Relaxed structures from a DFT study of ZrSi (Cmcm)

They can include metastable forms and reference structures, such as a clean host or a free molecule. Learned potentials proposed many of the starting structures, and made any amorphous part.

A crystal (ZrSi), relaxed in rev-vdW-DF2:
{"group": "Pnma", "cell": {"a": 7.001, "b": 3.791, "c": 5.31}, "sites": [["Si", "4c", 0.0433, 0.75, 0.8608], ["Zr", "4c", 0.1758, 0.75, 0.3747]]}

A crystal (ZrSi), relaxed in rev-vdW-DF2:
{"group": "Cmcm", "cell": {"a": 3.763, "b": 9.935, "c": 3.76}, "sites": [["Si", "4c", 0, 0.4208, 0.75], ["Zr", "4c", 0, 0.1453, 0.75]]}
